Relaxed structures: P-4m2 InGaAs2(100) [zincblende (110)] on P4/nmm LaCuOSe(102)

2 cells of InGaAs2(100) on 1 of LaCuOSe(102), with [010] along [010]; the film is strained by +0.5% and −2.1% in the plane and +0.4% along its normal. The learned potential PET-MAD placed the film on the substrate, for up to three pairs of terminations. DFT then relaxed up to 6 Å on each side of the interface, with the rest of the substrate held and the rest of the film rigid, and the same atoms of each slab alone.

The interface (24 As, 14 Cu, 12 Ga, 12 In, 14 La, 14 O and 14 Se atoms), relaxed in r2SCAN+rVV10:
104
Lattice="4.0426 0 0 0 11.9122 0 0 0 57.6" pbc="T T F"
O 0 1.399 6.572
Se 4.042 9.895 6.93
Cu 0.002 7.51 7.09
La 4.041 3.62 7.248
La 2.017 0.488 7.32
Se 2.021 6.237 7.327
O 2.021 2.746 8.015
Cu 2.023 8.868 8.015
Cu 0.005 10.063 9.395
O 4.042 4.103 9.498
Se 0.002 0.611 9.954
La 4.042 6.408 10.121
La 2.019 3.207 10.369
Se 2.024 8.999 10.48
Cu 2.024 11.438 10.932
O 2.022 5.494 10.952
Cu 0 0.937 12.43
O 0 6.893 12.43
Se 0 3.389 12.916
La 0 9.172 13.075
La 2.021 5.986 13.268
Se 2.021 11.77 13.427
Cu 2.021 2.309 13.914
O 2.021 8.265 13.914
Cu 0 3.681 15.398
O 0 9.637 15.398
Se 0 6.133 15.885
La 0 0.004 16.044
La 2.021 8.729 16.237
Se 2.021 2.601 16.396
Cu 2.021 5.053 16.883
O 2.021 11.009 16.883
O 0 0.469 18.367
Cu 0 6.425 18.367
Se 0 8.876 18.854
La 0 2.748 19.013
La 2.021 11.473 19.206
Se 2.021 5.345 19.365
O 2.021 1.84 19.852
Cu 2.021 7.797 19.852
Cu 0.001 9.092 21.344
O 0 3.226 21.354
Se 0 11.601 21.678
La 0 5.493 22.036
La 2.022 2.279 22.159
Se 2.022 8.04 22.417
Cu 2.02 10.488 22.648
O 2.022 4.566 22.882
Cu 0.001 11.718 24.097
O 0 5.963 24.432
Se 0.002 2.305 24.895
Se 2.022 10.699 25.093
La 2.022 4.926 25.186
La 0 8.178 25.23
Cu 2.023 1.129 25.323
O 2.022 7.273 26.112
As 0 4.847 27.843
As 4.041 10.267 27.954
In 2.019 11.851 28.031
In 2.021 6.489 28.201
As 2.021 1.971 29.753
Ga 0 3.409 29.828
As 2.02 8.03 30.226
Ga 4.042 9.405 30.194
In 2.02 0.514 31.987
As 0 4.632 32.025
In 2.022 6.264 32.128
As 4.041 10.8 32.167
As 2.021 1.988 34.146
Ga 4.042 3.381 34.148
As 2.021 7.944 34.146
Ga 4.042 9.337 34.148
In 2.019 0.407 36.219
As 4.041 4.734 36.22
In 2.019 6.363 36.219
As 4.041 10.69 36.22
As 2.021 1.988 38.291
Ga 4.042 3.381 38.292
As 2.021 7.944 38.291
Ga 4.042 9.337 38.292
In 2.019 0.407 40.363
As 4.041 4.734 40.365
In 2.019 6.363 40.363
As 4.041 10.69 40.365
As 2.021 1.988 42.436
Ga 4.042 3.381 42.437
As 2.021 7.944 42.436
Ga 4.042 9.337 42.437
In 2.019 0.407 44.508
As 4.041 4.734 44.509
In 2.019 6.363 44.508
As 4.041 10.69 44.509
Ga 0.003 3.36 46.546
Ga 0.003 9.316 46.546
As 2.025 1.957 46.617
As 2.025 7.913 46.617
As 0.005 4.751 48.589
As 0.005 10.707 48.589
In 2.027 0.439 48.8
In 2.027 6.395 48.8
Ga 4.041 2.986 50.251
Ga 4.041 8.942 50.251
As 2.021 1.875 51.039
As 2.021 7.831 51.039

The strained slab of P-4m2 InGaAs2(100) [zincblende (110)] alone (24 As, 12 Ga and 12 In atoms), relaxed in r2SCAN+rVV10:
48
Lattice="4.0426 0 0 0 11.9122 0 0 0 38.4" pbc="T T F"
As 4.034 4.504 7.547
As 4.035 10.459 7.547
In 2.013 5.94 8.2
In 2.014 11.896 8.199
As 2.018 1.996 9.812
Ga 4.04 3.396 9.755
As 2.019 7.952 9.812
Ga 4.041 9.352 9.756
In 2.019 0.4 11.906
As 4.04 4.709 11.881
In 2.02 6.356 11.906
As 4.04 10.666 11.881
As 2.019 1.991 13.961
Ga 4.04 3.384 13.962
As 2.019 7.947 13.961
Ga 4.04 9.34 13.962
In 2.017 0.41 16.033
As 4.039 4.737 16.035
In 2.017 6.366 16.033
As 4.039 10.694 16.035
As 2.019 1.991 18.105
Ga 4.04 3.384 18.107
As 2.019 7.947 18.105
Ga 4.04 9.34 18.107
In 2.017 0.41 20.178
As 4.039 4.737 20.179
In 2.017 6.366 20.178
As 4.039 10.694 20.179
As 2.019 1.991 22.25
Ga 4.04 3.384 22.251
As 2.019 7.947 22.25
Ga 4.04 9.34 22.251
In 2.017 0.41 24.322
As 4.039 4.737 24.324
In 2.017 6.366 24.322
As 4.039 10.694 24.324
As 2.022 1.96 26.431
Ga 0.001 3.364 26.36
As 2.022 7.916 26.431
Ga 0.001 9.32 26.36
As 0.002 4.755 28.403
As 0.002 10.711 28.403
In 2.025 0.442 28.614
In 2.025 6.398 28.614
Ga 4.038 2.989 30.065
Ga 4.038 8.945 30.065
As 2.019 1.878 30.853
As 2.019 7.834 30.853

The interface (24 As, 14 Cu, 12 Ga, 12 In, 14 La, 14 O and 14 Se atoms), relaxed in r2SCAN+rVV10:
104
Lattice="4.0426 0 0 0 11.9122 0 0 0 57.6" pbc="T T F"
O 0 1.399 6.623
Se 4.042 9.895 6.981
Cu 0.002 7.51 7.141
La 4.041 3.62 7.3
La 2.017 0.488 7.372
Se 2.021 6.237 7.379
O 2.021 2.746 8.067
Cu 2.023 8.868 8.066
Cu 0.005 10.063 9.446
O 4.042 4.103 9.55
Se 0.002 0.611 10.005
La 4.042 6.408 10.173
La 2.019 3.207 10.42
Se 2.024 8.999 10.531
O 2.022 5.494 11.004
Cu 2.024 11.438 10.984
Cu 0 0.937 12.481
O 0 6.893 12.481
Se 0 3.389 12.967
La 0 9.172 13.127
La 2.021 5.986 13.32
Se 2.021 11.77 13.479
Cu 2.021 2.309 13.965
O 2.021 8.265 13.965
Cu 0 3.681 15.45
O 0 9.637 15.45
Se 0 6.133 15.936
La 0 0.004 16.095
La 2.021 8.729 16.288
Se 2.021 2.601 16.448
Cu 2.021 5.053 16.934
O 2.021 11.009 16.934
O 0 0.469 18.419
Cu 0 6.425 18.419
Se 0 8.876 18.905
La 0 2.748 19.064
La 2.021 11.473 19.257
Se 2.021 5.345 19.416
O 2.021 1.84 19.903
Cu 2.021 7.797 19.903
O 0.002 3.244 21.403
Cu 0.004 9.117 21.408
Se 0 11.617 21.732
La 0.004 5.514 22.076
La 2.023 2.298 22.215
Se 2.026 8.025 22.441
Cu 2.02 10.479 22.674
O 2.026 4.596 22.944
Cu 0.01 11.767 24.167
O 0.006 6.054 24.48
Se 0.007 2.37 24.959
Se 2.032 10.684 25.099
La 2.028 4.981 25.227
Cu 2.029 1.147 25.272
La 0.009 8.27 25.256
O 2.03 7.415 26.281
As 0.01 5.221 27.83
As 0.012 11.007 27.794
Ga 2.032 6.655 28.085
Ga 2.034 0.229 28.505
In 0.014 3.711 29.95
As 2.035 2.065 30.094
As 2.035 8.042 30.105
In 0.013 9.673 30.06
As 0.015 5.242 32.1
Ga 2.036 6.642 32.146
Ga 2.036 0.719 32.174
As 0.014 11.241 32.15
As 2.036 2.063 34.214
In 0.014 3.691 34.212
As 2.036 8.019 34.214
In 0.014 9.648 34.212
Ga 2.037 0.709 36.286
As 0.016 5.273 36.285
Ga 2.037 6.665 36.286
As 0.016 11.229 36.285
As 2.036 2.063 38.358
In 0.014 3.691 38.357
As 2.036 8.019 38.358
In 0.014 9.648 38.357
Ga 2.037 0.709 40.43
As 0.016 5.273 40.429
Ga 2.037 6.665 40.43
As 0.016 11.229 40.429
As 2.036 2.063 42.503
In 0.014 3.691 42.501
As 2.036 8.019 42.503
In 0.014 9.648 42.501
Ga 2.037 0.709 44.575
As 0.016 5.273 44.574
Ga 2.037 6.665 44.575
As 0.016 11.229 44.574
In 0.016 3.677 46.626
In 0.016 9.633 46.626
As 2.038 2.031 46.659
As 2.038 7.987 46.659
As 0.021 5.274 48.721
As 0.021 11.23 48.721
Ga 2.043 0.717 48.784
Ga 2.043 6.673 48.784
In 0.014 3.264 50.338
In 0.014 9.22 50.338
As 2.037 1.826 50.992
As 2.037 7.782 50.992

The strained slab of P-4m2 InGaAs2(100) [zincblende (110)] alone (24 As, 12 Ga and 12 In atoms), relaxed in r2SCAN+rVV10:
48
Lattice="4.0426 0 0 0 11.9122 0 0 0 38.4" pbc="T T F"
As 0.018 5.181 7.545
As 0.017 11.137 7.545
Ga 2.038 0.33 8.345
Ga 2.039 6.287 8.345
In 0.019 3.749 9.783
In 0.019 9.705 9.784
As 2.04 2.111 9.997
As 2.04 8.067 9.997
Ga 2.041 0.717 12.043
As 0.02 5.271 11.959
Ga 2.041 6.673 12.043
As 0.019 11.227 11.959
As 2.04 2.089 14.075
In 0.018 3.717 14.074
As 2.04 8.045 14.075
In 0.018 9.673 14.074
Ga 2.041 0.735 16.147
As 0.02 5.298 16.146
Ga 2.041 6.691 16.147
As 0.02 11.255 16.146
As 2.04 2.089 18.22
In 0.018 3.717 18.218
As 2.04 8.045 18.22
In 0.018 9.673 18.218
Ga 2.041 0.735 20.292
As 0.02 5.298 20.291
Ga 2.041 6.691 20.292
As 0.02 11.255 20.291
As 2.04 2.089 22.364
In 0.018 3.717 22.363
As 2.04 8.045 22.364
In 0.018 9.673 22.363
Ga 2.041 0.735 24.436
As 0.02 5.298 24.435
Ga 2.041 6.691 24.436
As 0.02 11.255 24.435
As 2.042 2.057 26.521
In 0.02 3.703 26.488
As 2.042 8.013 26.521
In 0.02 9.659 26.488
Ga 2.047 0.743 28.646
As 0.025 5.3 28.583
Ga 2.047 6.699 28.646
As 0.025 11.256 28.583
In 0.018 3.29 30.2
In 0.018 9.246 30.2
As 2.041 1.851 30.853
As 2.041 7.808 30.853
